Relaxed structures from a DFT study of an N vacancy near the interface of Si2N2O on Si(001)

They can include metastable forms and reference structures, such as a clean host or a free molecule. Learned potentials proposed many of the starting structures, and made any amorphous part.

A periodic cell (H8N49O25Si161, net moment 1 μB), relaxed in r2SCAN:
243
Lattice="11.5491 0 0 0 11.5491 0 -0.0578 0.2343 28.0609" pbc="T T T"
N 11.374 0.153 0.121
O 7.348 7.531 0.054
N 3.462 3.349 0.368
Si 6.65 0.013 0.628
Si 9.492 3.868 0.694
Si 5.898 7.666 0.843
Si 9.781 0.096 0.93
Si 1.413 0.337 0.922
Si 5.064 3.741 0.919
Si 1.362 7.766 0.907
Si 10.478 7.773 1.006
Si 2.013 4.017 1.131
Si 1.927 9.806 2.037
Si 5.845 1.85 2.072
Si 9.672 5.822 2.079
Si 6.019 9.693 2.059
Si 9.571 2.037 2.247
Si 5.607 5.74 2.175
Si 9.762 9.673 2.219
Si 1.674 2.094 2.43
Si 1.926 5.978 2.358
Si 7.673 5.793 3.427
Si 3.938 9.771 3.355
Si 3.831 1.919 3.466
Si 7.652 1.976 3.573
Si 11.498 5.771 3.615
Si 7.81 9.61 3.559
Si 0.1 9.749 3.595
Si 3.841 5.932 3.674
Si 11.373 2.047 3.765
Si 3.846 0.049 4.871
Si 3.854 3.883 4.854
Si 7.695 3.924 4.885
Si 7.705 7.69 4.894
Si -0.002 7.773 4.911
Si 3.889 7.903 4.895
Si 7.709 11.573 4.901
Si 11.521 0.067 5.008
Si 11.499 3.95 5.066
Si 5.77 0.058 6.249
Si 5.763 3.931 6.237
Si 1.941 0.072 6.284
Si 1.956 3.896 6.271
Si 9.556 3.937 6.339
Si 9.618 7.749 6.292
Si 1.944 7.796 6.258
Si 5.789 7.795 6.284
Si 9.587 11.594 6.33
Si 1.938 1.996 7.647
Si 5.774 2.007 7.603
Si 1.958 5.835 7.602
Si 5.751 5.838 7.627
Si 1.914 9.702 7.65
Si 9.592 1.994 7.664
Si 9.599 5.843 7.688
Si 5.776 9.718 7.653
Si 9.585 9.675 7.68
Si -0.006 2.002 8.991
Si 3.861 2.021 8.991
Si 7.667 2.007 9.012
Si 0.027 5.804 8.975
Si 3.838 5.82 9.008
Si 7.661 5.836 9.024
Si -0.008 9.693 9.013
Si 3.844 9.714 9.015
Si 7.667 9.721 9.05
Si 0.015 7.725 10.318
Si 3.837 7.755 10.33
Si -0.008 0.095 10.359
Si 3.848 0.126 10.364
Si 7.668 0.119 10.405
Si 0.007 3.902 10.392
Si 3.828 3.906 10.412
Si 7.671 3.904 10.41
Si 7.652 7.766 10.357
Si 9.623 7.731 11.634
Si 9.623 0.108 11.724
Si 1.922 0.166 11.721
Si 5.73 7.727 11.709
Si 1.927 7.762 11.693
Si 5.736 0.129 11.774
Si 1.904 3.902 11.812
Si 5.743 3.885 11.791
Si 9.623 3.897 11.76
Si 9.631 9.658 12.946
Si 1.911 9.746 12.955
Si 5.701 9.678 12.988
Si 5.755 5.818 13.117
Si 1.928 5.875 13.115
Si 9.582 5.862 13.058
Si 9.664 1.985 13.176
Si 1.896 2 13.261
Si 5.727 2.014 13.256
Si 7.673 9.543 14.206
Si 3.778 9.703 14.341
Si 0.003 9.832 14.282
Si 11.498 5.998 14.391
Si 7.741 1.942 14.528
Si 3.858 5.807 14.51
Si 7.684 5.776 14.473
Si -0.027 2.046 14.692
Si 3.794 1.99 14.71
Si 7.663 11.369 15.592
Si 3.775 7.809 15.723
Si 7.599 7.751 15.735
Si -0.023 8.005 15.672
Si 7.824 3.888 15.912
Si 0 4.198 15.852
Si 3.803 11.447 15.914
Si 11.44 11.501 15.944
Si 3.811 4.01 16.087
Si 9.553 8.227 16.914
Si 5.853 10.694 16.901
Si 1.852 7.876 17.087
Si 5.649 8.178 17.064
Si 5.897 3.668 17.233
Si 9.364 11.126 17.17
Si 9.738 4.425 17.332
Si 1.8 4.656 17.325
Si 1.829 11.112 17.258
O 9.268 1.011 18.009
N 1.678 6.313 18.033
N 1.904 9.456 17.989
N 9.098 9.598 18.058
N 6.083 2.192 18.275
H 10.081 3.356 18.295
O 5.309 7.265 18.431
O 1.505 3.512 18.484
Si 9.759 6.593 18.474
N 1.931 0.664 18.605
N 6.302 4.694 18.631
Si 6.157 0.493 18.738
N 8.255 7.17 19.11
Si 1.733 2.213 19.412
Si 5.49 5.977 19.425
Si 8.838 1.457 19.496
Si 6.634 3.267 19.515
Si 8.291 8.867 19.487
N 4.847 11.209 19.598
Si 3.31 0.345 19.715
Si 1.097 6.566 19.685
N 11.006 7.067 19.652
Si 1.652 9.467 19.694
N 7.495 0.474 19.904
H 7.902 6.689 19.932
O 6.798 9.386 19.928
N 3.374 2.05 19.97
N 8.233 3.016 19.974
N 4.095 5.133 20.001
O 0.075 9.673 20.04
N 2.093 7.916 20.34
O 10.113 1.16 20.452
N 2.514 10.642 20.625
Si 4.109 3.412 20.674
Si 10.833 8.425 20.731
Si 5.496 10.011 20.745
N 1.315 5.315 20.779
O 6.257 6.476 20.831
N 0.806 2.495 20.915
O 5.704 3.129 20.858
N 9.218 8.841 20.956
Si 2.976 5.467 21.238
N 4.707 8.59 21.43
Si 7.479 0.353 21.628
Si 10.85 2.086 21.565
Si 8.434 3.283 21.686
O 10.049 3.516 21.757
Si 1.315 3.906 21.782
Si 3.058 8.116 21.808
N 3.03 3.873 21.875
N 6.002 11.143 21.98
H 7.696 4.459 22.122
Si 5.886 7.455 22.103
O -0.042 8.195 22.194
Si 2.395 10.765 22.303
N 8.656 10.992 22.445
N 8.047 1.792 22.51
N 3.022 6.568 22.517
Si 8.666 9.302 22.512
N 7.142 8.487 22.744
O 3.589 11.68 22.812
O 1.036 11.386 22.867
N 2.561 9.234 22.985
Si 5.127 0.311 23.23
N 10.765 1.465 23.182
Si 9.187 0.76 23.424
N 5.127 2.025 23.367
H 5.997 2.539 23.409
N 0.774 4.239 23.445
N 5.341 6.392 23.452
H 6.751 8.828 23.625
O 7.907 6.088 23.832
Si 11.079 8.056 23.754
Si 0.754 1.038 23.927
N 10.508 6.477 23.921
N 9.724 9.13 23.93
N 2.153 2.066 24.007
Si 3.743 5.944 23.986
Si 3.842 2.567 24.316
N 3.462 4.277 24.428
Si 11.264 5.068 24.431
Si 6.495 6.015 24.597
Si 2.186 9.306 24.641
Si 1.858 3.642 24.668
Si 9.165 5.955 24.795
N 0.869 8.17 24.847
N 5.52 11.371 24.809
H 1.773 10.657 24.945
N 9.79 4.345 24.999
N 8.859 11.731 25.046
H 5.424 10.415 25.124
O 6.516 4.528 25.229
Si 9.257 10.055 25.323
O 0.267 0.637 25.435
N 3.176 6.734 25.419
O 6.399 7.188 25.731
O 3.453 9.256 25.718
N 0.592 5.495 25.904
Si 1.477 6.93 25.895
N 4.137 2.045 25.975
O 8.002 9.289 26.049
Si 5.481 0.99 26.067
N 6.871 2.021 26.142
O 8.883 6.763 26.18
N 1.635 3.209 26.335
Si 8.429 1.258 26.363
Si 9.57 3.347 26.385
O 10.494 10.078 26.375
Si 6.813 3.688 26.608
Si 7.669 7.784 26.551
Si 3.53 7.91 26.647
Si 0.149 11.138 26.682
Si 2.954 2.434 27.15
Si 0.704 4.316 27.24
N 8.291 3.994 27.4
N 1.972 7.64 27.394
O 5.536 11.658 27.443
O 5.675 4.285 27.542
N 10.717 3.733 27.616
O 4.689 8.011 27.736
H 10.005 8.063 27.66
O 2.439 1.013 27.811
N 8.271 0.433 27.945

A periodic cell (H8N49O25Si161, charge +1), relaxed in r2SCAN:
243
Lattice="11.5491 0 0 0 11.5491 0 -0.0578 0.2343 28.0609" pbc="T T T"
O 7.339 7.508 0.065
N 3.432 3.303 0.355
Si 6.549 0.008 0.686
Si 9.476 3.881 0.715
Si 1.275 0.331 0.776
Si 5.875 7.651 0.842
Si 5.029 3.717 0.908
Si 1.329 7.745 0.888
Si 9.691 0.107 0.985
Si 10.445 7.769 1.001
Si 1.989 3.995 1.114
Si 1.831 9.813 1.978
Si 5.787 1.846 2.1
Si 9.634 5.831 2.09
Si 5.963 9.671 2.072
Si 5.569 5.723 2.163
Si 9.726 9.661 2.228
Si 9.522 2.057 2.273
Si 1.894 5.961 2.341
Si 1.592 2.053 2.36
Si 3.862 9.781 3.321
Si 3.751 1.902 3.443
Si 7.632 5.79 3.427
Si 7.601 1.98 3.59
Si 11.471 5.771 3.61
Si 7.765 9.613 3.563
Si 0.063 9.748 3.595
Si 3.804 5.927 3.662
Si 11.341 2.043 3.763
Si 3.803 3.875 4.837
Si 3.801 0.044 4.86
Si 7.659 3.929 4.892
Si 7.672 7.69 4.893
Si 11.52 7.77 4.909
Si 3.84 7.907 4.872
Si 7.676 11.573 4.908
Si 11.489 0.066 5.008
Si 11.473 3.949 5.061
Si 5.73 0.057 6.241
Si 5.718 3.927 6.226
Si 1.909 0.07 6.285
Si 1.924 3.898 6.272
Si 9.53 3.935 6.335
Si 9.59 7.748 6.287
Si 1.915 7.795 6.257
Si 5.746 7.802 6.267
Si 9.559 11.593 6.332
Si 1.915 1.996 7.645
Si 5.745 2.007 7.597
Si 1.935 5.837 7.604
Si 5.716 5.841 7.612
Si 5.747 9.718 7.647
Si 9.571 1.995 7.663
Si 9.579 5.843 7.685
Si 1.891 9.701 7.65
Si 9.564 9.673 7.68
Si 3.839 2.023 8.99
Si 7.644 2.009 9.004
Si 11.524 2.004 8.992
Si 0.007 5.808 8.977
Si 3.817 5.824 9.008
Si 7.635 5.838 9.011
Si 3.822 9.716 9.015
Si 7.643 9.722 9.044
Si 11.522 9.693 9.016
Si 0.004 7.727 10.324
Si 3.824 7.759 10.333
Si 7.637 7.766 10.35
Si -0.019 0.097 10.36
Si 3.835 0.128 10.363
Si 7.654 0.121 10.399
Si -0.005 3.905 10.393
Si 3.815 3.909 10.411
Si 7.656 3.908 10.401
Si 9.608 7.734 11.632
Si 9.611 0.113 11.719
Si 1.913 0.17 11.723
Si 5.722 7.732 11.709
Si 1.919 7.766 11.701
Si 5.727 0.134 11.77
Si 1.895 3.906 11.815
Si 5.734 3.888 11.787
Si 9.61 3.902 11.754
Si 9.626 9.664 12.944
Si 5.703 9.685 12.986
Si 1.912 9.753 12.962
Si 5.753 5.821 13.114
Si 1.929 5.876 13.122
Si 9.577 5.866 13.056
Si 9.661 1.99 13.171
Si 1.898 2.004 13.263
Si 5.727 2.019 13.253
Si 7.674 9.557 14.209
Si 3.786 9.71 14.344
Si 0 9.839 14.281
Si 11.495 6.002 14.39
Si 7.743 1.949 14.526
Si 3.866 5.806 14.517
Si 7.682 5.782 14.473
Si 3.802 1.996 14.712
Si -0.028 2.053 14.688
Si 7.677 11.382 15.602
Si 3.789 7.814 15.721
Si 7.603 7.759 15.73
Si -0.018 8.011 15.668
Si 7.839 3.893 15.91
Si 0.01 4.201 15.852
Si 3.828 11.455 15.919
Si 11.451 11.512 15.945
Si 3.837 4.008 16.101
Si 9.557 8.234 16.909
Si 5.879 10.704 16.923
Si 1.864 7.883 17.076
Si 5.663 8.186 17.065
Si 1.851 11.119 17.247
Si 9.383 11.138 17.178
Si 5.935 3.657 17.255
Si 9.75 4.433 17.334
Si 1.819 4.661 17.316
N 1.692 6.32 18.024
N 1.925 9.464 17.98
O 9.288 1.007 18.052
N 9.114 9.607 18.061
N 6.144 2.186 18.315
H 10.073 3.368 18.309
O 5.34 7.265 18.431
O 1.521 3.52 18.482
Si 9.77 6.604 18.47
N 1.964 0.669 18.602
N 6.348 4.691 18.651
Si 6.211 0.489 18.777
N 8.284 7.188 19.14
Si 1.766 2.22 19.397
Si 5.523 5.979 19.422
Si 8.871 1.445 19.541
Si 6.675 3.272 19.549
Si 8.308 8.887 19.486
N 11.024 7.093 19.639
N 4.89 11.23 19.631
Si 3.348 0.358 19.706
Si 1.114 6.58 19.669
Si 1.688 9.477 19.682
O 6.813 9.389 19.934
N 7.547 0.457 19.981
N 3.405 2.063 19.962
N 8.265 3.002 20.037
N 4.122 5.141 19.989
H 7.935 6.706 19.963
O 0.115 9.702 20.045
N 2.122 7.923 20.327
O 10.138 1.138 20.51
N 2.564 10.646 20.616
Si 4.137 3.426 20.665
Si 10.855 8.453 20.707
N 1.336 5.329 20.767
O 6.278 6.476 20.839
Si 5.524 10.018 20.76
N 0.839 2.505 20.907
O 5.729 3.144 20.884
N 9.247 8.914 20.959
Si 3 5.479 21.221
N 4.727 8.601 21.442
Si 10.896 2.1 21.569
Si 7.524 0.349 21.709
Si 8.478 3.284 21.736
O 10.092 3.521 21.79
Si 1.344 3.922 21.763
Si 3.074 8.118 21.797
N 3.056 3.888 21.865
N 6.044 11.13 22.017
Si 5.898 7.457 22.099
H 7.726 4.446 22.181
O -0.018 8.175 22.161
Si 2.445 10.757 22.287
N 3.042 6.573 22.508
Si 8.682 9.28 22.528
N 8.123 1.788 22.596
N 8.65 10.982 22.636
N 7.155 8.49 22.742
O 1.088 11.408 22.827
O 3.63 11.643 22.866
N 2.557 9.228 22.971
N 10.844 1.484 23.201
Si 5.168 0.294 23.261
N 5.184 2.009 23.389
H 6.052 2.526 23.395
N 0.803 4.231 23.435
Si 9.299 0.781 23.481
N 5.354 6.405 23.452
H 6.727 8.892 23.578
Si 11.123 7.98 23.708
O 7.913 6.084 23.82
Si 0.862 1.071 23.871
N 10.513 6.421 23.875
N 9.754 9.037 23.917
N 2.228 2.088 23.967
Si 3.76 5.957 23.979
Si 3.896 2.588 24.306
N 3.503 4.288 24.423
Si 11.274 5.032 24.421
Si 1.9 3.651 24.645
Si 6.503 6.014 24.59
Si 2.166 9.286 24.622
Si 9.174 5.932 24.771
N 0.891 8.104 24.8
N 5.584 11.346 24.84
N 9.788 4.315 24.988
H 1.683 10.596 24.96
O 6.524 4.523 25.219
H 5.379 10.406 25.157
Si 9.348 9.877 25.335
N 9.25 11.729 25.289
O 0.454 0.682 25.414
N 3.188 6.719 25.425
O 6.417 7.176 25.736
O 3.441 9.253 25.696
N 0.576 5.488 25.897
Si 1.486 6.904 25.883
N 4.135 2.038 25.965
Si 5.465 0.979 26.081
N 6.866 2.009 26.129
O 8.057 9.255 26.083
O 8.903 6.735 26.166
N 1.623 3.211 26.298
O 10.682 9.966 26.284
Si 9.556 3.382 26.409
Si 10.944 11.57 26.382
Si 8.392 1.3 26.49
Si 6.796 3.692 26.602
Si 7.684 7.738 26.574
Si 3.521 7.914 26.637
Si 2.923 2.41 27.121
Si 0.699 4.315 27.225
N 8.267 4.005 27.406
N 1.957 7.646 27.375
O 5.64 4.251 27.525
O 5.471 11.677 27.47
N 10.702 3.757 27.625
O 2.349 0.982 27.718
O 4.687 8.022 27.716
H 9.948 8.079 27.663
N 8.18 0.435 28.009
N 11.119 0.452 28.02

A periodic cell (H8N49O25Si161, charge -1), relaxed in r2SCAN:
243
Lattice="11.5491 0 0 0 11.5491 0 -0.0578 0.2343 28.0609" pbc="T T T"
N 11.341 0.191 0.093
O 7.353 7.542 0.052
N 3.465 3.397 0.362
Si 6.652 0.028 0.626
Si 9.49 3.873 0.693
Si 1.385 0.305 0.841
Si 5.908 7.676 0.848
Si 9.795 0.117 0.905
Si 5.066 3.766 0.915
Si 1.363 7.797 0.884
Si 10.481 7.781 1.002
Si 2.006 4.024 1.138
Si 1.92 9.823 2.004
Si 5.833 1.863 2.069
Si 9.676 5.829 2.078
Si 6.017 9.706 2.06
Si 9.559 2.037 2.244
Si 5.613 5.753 2.181
Si 9.764 9.69 2.203
Si 1.918 5.998 2.342
Si 1.658 2.061 2.383
Si 3.925 9.776 3.342
Si 3.807 1.923 3.446
Si 7.679 5.8 3.43
Si 7.643 1.99 3.568
Si 11.501 5.78 3.613
Si 7.816 9.618 3.55
Si 0.104 9.757 3.58
Si 11.376 2.055 3.745
Si 3.83 5.938 3.664
Si 3.847 3.885 4.841
Si 3.841 0.056 4.858
Si 7.688 3.931 4.887
Si 7.704 7.701 4.891
Si -0.007 7.784 4.901
Si 3.885 7.91 4.886
Si 7.705 11.582 4.892
Si 11.516 0.076 4.994
Si 11.5 3.952 5.055
Si 5.764 0.063 6.239
Si 5.754 3.937 6.232
Si 1.936 0.077 6.273
Si 9.585 0.053 6.32
Si 1.953 3.901 6.265
Si 9.557 3.94 6.332
Si 1.94 7.801 6.25
Si 5.783 7.799 6.277
Si 9.617 7.756 6.287
Si 1.936 1.999 7.64
Si 5.77 2.011 7.597
Si 1.955 5.84 7.597
Si 5.745 5.843 7.623
Si 1.912 9.708 7.642
Si 5.771 9.723 7.646
Si 9.59 1.998 7.659
Si 9.597 5.847 7.683
Si 9.582 9.683 7.674
Si -0.008 2.004 8.987
Si 3.858 2.024 8.988
Si 7.664 2.01 9.007
Si 0.024 5.808 8.972
Si 3.833 5.825 9.006
Si 7.657 5.838 9.019
Si -0.01 9.697 9.008
Si 3.84 9.718 9.011
Si 7.663 9.725 9.045
Si 0.013 7.728 10.315
Si 3.833 7.76 10.329
Si -0.009 0.098 10.357
Si 3.846 0.128 10.363
Si 7.665 0.122 10.402
Si 0.005 3.904 10.39
Si 3.825 3.909 10.41
Si 7.668 3.906 10.407
Si 7.65 7.769 10.353
Si 9.62 7.732 11.632
Si 9.621 0.109 11.722
Si 1.92 0.166 11.721
Si 5.728 7.73 11.708
Si 1.924 7.764 11.693
Si 5.735 0.13 11.773
Si 1.902 3.903 11.812
Si 5.741 3.886 11.79
Si 9.62 3.898 11.758
Si 9.629 9.659 12.946
Si 1.91 9.747 12.958
Si 5.701 9.679 12.99
Si 5.753 5.819 13.117
Si 1.927 5.876 13.116
Si 9.58 5.863 13.057
Si 9.662 1.985 13.176
Si 1.895 2.001 13.262
Si 5.726 2.014 13.257
Si 7.673 9.546 14.21
Si 3.778 9.702 14.344
Si 0.001 9.831 14.284
Si 11.496 5.997 14.391
Si 7.74 1.942 14.53
Si 3.857 5.805 14.513
Si 7.683 5.777 14.474
Si -0.029 2.045 14.693
Si 3.794 1.989 14.713
Si 7.664 11.37 15.6
Si 3.776 7.807 15.726
Si 7.6 7.751 15.739
Si -0.025 8.002 15.673
Si 7.824 3.889 15.913
Si 0 4.196 15.854
Si 3.804 11.444 15.919
Si 11.44 11.499 15.948
Si 3.812 4.008 16.093
Si 9.554 8.225 16.922
Si 5.854 10.694 16.91
Si 1.85 7.87 17.09
Si 5.649 8.174 17.07
Si 5.901 3.663 17.241
Si 9.366 11.124 17.18
Si 9.738 4.426 17.334
Si 1.799 4.65 17.331
Si 1.829 11.108 17.264
O 9.277 1.006 18.023
N 1.673 6.309 18.035
N 1.904 9.449 17.987
N 9.1 9.596 18.063
N 6.091 2.188 18.279
H 10.079 3.352 18.291
O 5.312 7.254 18.431
O 1.504 3.502 18.484
Si 9.762 6.591 18.484
N 1.929 0.658 18.609
N 6.311 4.689 18.635
Si 6.161 0.49 18.75
N 8.258 7.17 19.113
Si 1.732 2.206 19.422
Si 5.493 5.969 19.432
Si 8.847 1.448 19.514
Si 6.644 3.261 19.522
Si 8.295 8.865 19.499
N 4.851 11.204 19.605
Si 3.311 0.336 19.723
Si 1.098 6.561 19.692
N 11.005 7.06 19.663
Si 1.652 9.457 19.695
N 7.499 0.47 19.913
H 7.899 6.688 19.933
O 6.801 9.384 19.929
N 3.377 2.043 19.966
N 8.243 3.011 19.982
N 4.098 5.124 20
O 0.072 9.662 20.029
N 2.095 7.907 20.34
O 10.12 1.148 20.467
N 2.514 10.627 20.619
Si 4.112 3.401 20.678
Si 10.835 8.423 20.743
N 1.316 5.305 20.778
O 6.265 6.469 20.832
Si 5.5 10.005 20.756
N 0.806 2.487 20.92
O 5.708 3.123 20.858
N 9.22 8.837 20.966
Si 2.977 5.457 21.238
N 4.714 8.578 21.425
Si 7.481 0.348 21.641
Si 10.86 2.063 21.594
Si 8.444 3.273 21.699
O 10.058 3.498 21.769
Si 1.312 3.897 21.79
Si 3.062 8.111 21.813
N 3.029 3.863 21.87
N 6.005 11.135 21.988
H 7.709 4.454 22.126
Si 5.89 7.447 22.109
O -0.035 8.21 22.202
Si 2.391 10.756 22.302
N 8.661 10.988 22.447
N 8.049 1.786 22.518
N 3.027 6.559 22.513
Si 8.673 9.299 22.53
N 7.145 8.482 22.749
O 1.025 11.386 22.83
O 3.59 11.694 22.76
N 2.579 9.229 22.987
Si 5.116 0.313 23.227
N 10.767 1.449 23.209
Si 9.189 0.75 23.443
N 5.12 2.026 23.361
H 5.995 2.529 23.445
N 0.772 4.237 23.446
N 5.344 6.378 23.448
H 6.76 8.811 23.636
O 7.912 6.088 23.834
Si 11.092 8.082 23.771
N 10.521 6.496 23.925
N 9.728 9.14 23.945
Si 0.747 0.972 23.98
N 2.145 2.042 24.021
Si 3.742 5.932 23.987
Si 3.835 2.557 24.321
N 3.452 4.265 24.415
Si 11.272 5.082 24.436
Si 6.497 5.999 24.596
Si 1.85 3.62 24.664
Si 2.221 9.35 24.661
Si 9.174 5.97 24.796
N 5.486 11.376 24.81
N 0.889 8.21 24.854
H 1.96 10.753 24.85
N 9.796 4.359 24.997
N 8.836 11.729 25.049
H 5.397 10.421 25.129
O 6.518 4.509 25.216
O 0.269 0.491 25.442
N 3.182 6.723 25.414
Si 9.252 10.059 25.356
O 6.388 7.156 25.742
O 3.497 9.234 25.717
N 0.589 5.518 25.905
Si 1.486 6.946 25.892
N 4.148 2.069 25.982
O 7.948 9.285 26.007
Si 5.476 0.996 26.072
N 6.872 2.019 26.14
O 8.88 6.777 26.177
N 1.631 3.224 26.336
Si 8.436 1.258 26.365
Si 9.576 3.352 26.383
O 10.419 10.056 26.449
Si 7.655 7.788 26.543
Si 6.815 3.683 26.605
Si 3.546 7.893 26.649
Si 0.28 10.929 26.748
Si 2.961 2.463 27.156
Si 0.705 4.337 27.242
N 8.292 3.996 27.395
N 1.999 7.609 27.4
O 5.534 11.661 27.445
O 5.686 4.297 27.54
N 10.715 3.759 27.613
O 4.701 7.998 27.743
H 9.987 8.037 27.664
O 2.486 1.057 27.837
N 8.26 0.447 27.949

A periodic cell (H8N49O25Si161, charge +1), relaxed in r2SCAN:
243
Lattice="11.5491 0 0 0 11.5491 0 -0.0578 0.2343 28.0609" pbc="T T T"
O 7.277 7.554 0.031
N 11.346 0.135 0.213
N 3.441 3.397 0.367
Si 6.632 0.052 0.648
Si 9.483 3.905 0.695
Si 5.803 7.78 0.758
Si 5.045 3.793 0.913
Si 1.324 7.821 0.905
Si 9.743 0.123 0.989
Si 1.399 0.385 0.982
Si 10.436 7.812 1.015
Si 1.995 4.066 1.133
Si 5.82 1.901 2.075
Si 5.53 5.83 2.111
Si 9.634 5.859 2.08
Si 5.987 9.739 2.069
Si 1.906 9.842 2.067
Si 9.543 2.083 2.262
Si 9.721 9.695 2.254
Si 1.889 6.027 2.351
Si 1.653 2.155 2.457
Si 7.611 5.849 3.391
Si 3.916 9.802 3.375
Si 3.814 1.958 3.477
Si 7.622 2.018 3.581
Si 11.463 5.807 3.614
Si 7.77 9.632 3.579
Si 0.071 9.776 3.614
Si 3.806 5.974 3.664
Si 11.345 2.085 3.78
Si 3.822 0.085 4.881
Si 7.681 0.058 4.904
Si 3.832 3.926 4.855
Si 7.652 3.978 4.868
Si 7.672 7.712 4.902
Si 11.522 7.799 4.923
Si 3.867 7.931 4.905
Si 11.498 0.1 5.018
Si 11.473 3.99 5.074
Si 5.738 3.965 6.241
Si 1.919 0.1 6.293
Si 5.748 0.087 6.256
Si 9.561 0.073 6.333
Si 1.933 3.928 6.273
Si 9.52 3.977 6.33
Si 1.922 7.819 6.267
Si 5.763 7.815 6.295
Si 9.591 7.773 6.296
Si 1.92 2.025 7.649
Si 5.755 2.036 7.606
Si 1.941 5.859 7.612
Si 5.731 5.861 7.639
Si 9.568 2.028 7.657
Si 9.578 5.869 7.695
Si 1.896 9.726 7.655
Si 5.757 9.742 7.657
Si 9.565 9.7 7.683
Si 3.844 2.042 8.994
Si 7.65 2.03 9.013
Si 11.522 2.026 8.989
Si 0.008 5.823 8.982
Si 3.821 5.837 9.018
Si 7.644 5.855 9.033
Si 3.828 9.732 9.019
Si 11.524 9.711 9.017
Si 7.65 9.74 9.054
Si 0.003 7.742 10.325
Si 3.825 7.773 10.335
Si -0.02 0.115 10.358
Si 3.838 0.143 10.364
Si 7.657 0.138 10.405
Si -0.006 3.918 10.398
Si 3.816 3.921 10.419
Si 7.66 3.921 10.417
Si 7.641 7.785 10.362
Si 9.61 7.744 11.641
Si 9.613 0.119 11.725
Si 1.913 0.178 11.72
Si 5.72 7.739 11.712
Si 1.918 7.772 11.698
Si 5.727 0.141 11.774
Si 1.894 3.911 11.818
Si 5.733 3.894 11.796
Si 9.612 3.907 11.766
Si 5.697 9.688 12.989
Si 9.623 9.671 12.953
Si 1.908 9.757 12.957
Si 5.75 5.828 13.12
Si 1.927 5.882 13.121
Si 9.576 5.872 13.063
Si 9.658 1.99 13.178
Si 1.895 2.006 13.264
Si 5.724 2.02 13.258
Si 7.665 9.549 14.213
Si 3.778 9.706 14.343
Si 0.002 9.837 14.283
Si 11.497 6.004 14.392
Si 7.737 1.936 14.532
Si 3.86 5.808 14.519
Si 7.678 5.775 14.477
Si -0.029 2.045 14.689
Si 3.798 1.993 14.715
Si 7.656 11.368 15.611
Si 7.601 7.749 15.735
Si 3.783 7.812 15.729
Si -0.011 8.009 15.674
Si 0.01 4.194 15.841
Si 7.828 3.88 15.91
Si 3.811 11.446 15.916
Si 11.444 11.501 15.948
Si 3.837 4.006 16.1
Si 9.563 8.216 16.908
Si 5.849 10.685 16.924
Si 1.863 7.878 17.094
Si 5.656 8.161 17.074
Si 9.371 11.11 17.171
Si 5.927 3.644 17.263
Si 9.748 4.405 17.318
Si 1.817 4.648 17.302
Si 1.842 11.107 17.251
O 9.279 0.99 18.023
N 1.691 6.302 18.028
N 1.909 9.463 18.011
N 9.106 9.58 18.064
N 6.128 2.174 18.316
H 10.081 3.34 18.29
O 5.324 7.226 18.435
O 1.519 3.504 18.466
Si 9.761 6.564 18.452
N 1.951 0.647 18.609
N 6.359 4.665 18.661
Si 6.154 0.475 18.769
N 8.257 7.141 19.09
Si 1.778 2.206 19.375
Si 5.523 5.942 19.427
Si 8.869 1.412 19.515
Si 8.298 8.834 19.472
Si 6.696 3.245 19.555
Si 3.301 0.339 19.746
Si 1.1 6.535 19.667
N 11.006 7.023 19.657
Si 1.606 9.472 19.702
N 4.828 11.177 19.651
N 7.505 0.457 19.933
N 3.418 2.043 19.937
H 7.921 6.659 19.918
O 6.82 9.379 19.932
N 8.302 2.98 20.028
N 4.127 5.091 20.004
O 0.027 9.651 20.03
N 2.075 7.914 20.323
O 10.152 1.062 20.454
Si 4.152 3.379 20.682
Si 10.816 8.382 20.718
N 2.386 10.702 20.697
N 1.332 5.271 20.758
O 6.284 6.435 20.839
Si 5.529 9.991 20.757
N 0.869 2.432 20.893
O 5.749 3.107 20.892
N 9.2 8.767 20.96
Si 2.992 5.401 21.223
N 4.734 8.552 21.377
Si 7.517 0.319 21.649
Si 10.963 1.923 21.561
Si 8.544 3.21 21.735
Si 3.102 8.042 21.723
Si 1.323 3.862 21.766
O 10.166 3.337 21.862
N 3.046 3.821 21.879
N 6.034 11.122 22.015
Si 5.894 7.42 22.091
H 7.853 4.406 22.192
O -0.046 8.225 22.194
Si 2.521 10.691 22.361
N 8.687 10.925 22.429
N 3.03 6.528 22.474
Si 8.644 9.245 22.503
N 8.147 1.725 22.554
O 3.632 0.196 22.718
N 7.127 8.452 22.75
N 2.684 9.137 22.934
N 10.988 1.125 23.117
Si 5.163 0.348 23.232
Si 9.271 0.643 23.421
N 5.156 2.06 23.406
N 0.778 4.205 23.435
N 5.334 6.386 23.448
H 6.032 2.565 23.467
Si 11.006 8.048 23.726
H 6.766 8.741 23.659
O 7.9 6.057 23.832
O 1.463 10.94 23.759
N 10.494 6.456 23.884
N 9.669 9.096 23.946
Si 3.729 5.996 23.98
N 2.191 2.037 24.052
Si 0.857 0.96 24.151
Si 3.887 2.618 24.369
Si 11.273 5.065 24.409
N 3.449 4.325 24.456
Si 2.035 9.344 24.457
Si 6.483 5.98 24.589
Si 1.86 3.645 24.666
Si 9.161 5.938 24.793
N 0.768 8.274 24.824
N 5.487 11.396 24.817
N 9.81 4.337 24.996
N 8.879 11.713 25.049
H 5.553 10.431 25.107
O 6.497 4.489 25.208
N 3.145 6.939 25.331
Si 9.222 10.031 25.343
O 0.249 0.695 25.615
O 6.385 7.144 25.726
O 3.123 9.538 25.662
N 0.61 5.55 25.869
Si 1.447 7.015 25.871
N 4.144 2.079 26.016
O 7.943 9.28 26.031
Si 5.474 1.003 26.093
N 6.875 2.015 26.147
O 8.879 6.772 26.166
N 1.622 3.244 26.329
Si 8.434 1.256 26.371
Si 9.576 3.352 26.395
O 10.446 10.069 26.403
Si 7.64 7.768 26.543
Si 6.809 3.683 26.61
Si 3.426 8.151 26.57
Si 0.063 11.132 26.794
H 1.299 10.361 26.895
Si 2.933 2.468 27.177
Si 0.702 4.369 27.233
N 8.29 4.006 27.385
N 1.929 7.741 27.362
O 5.671 4.291 27.532
O 5.526 11.658 27.453
N 10.717 3.779 27.614
O 4.66 8.298 27.576
H 9.943 8.098 27.674
O 2.394 1.058 27.833
N 8.262 0.447 27.957
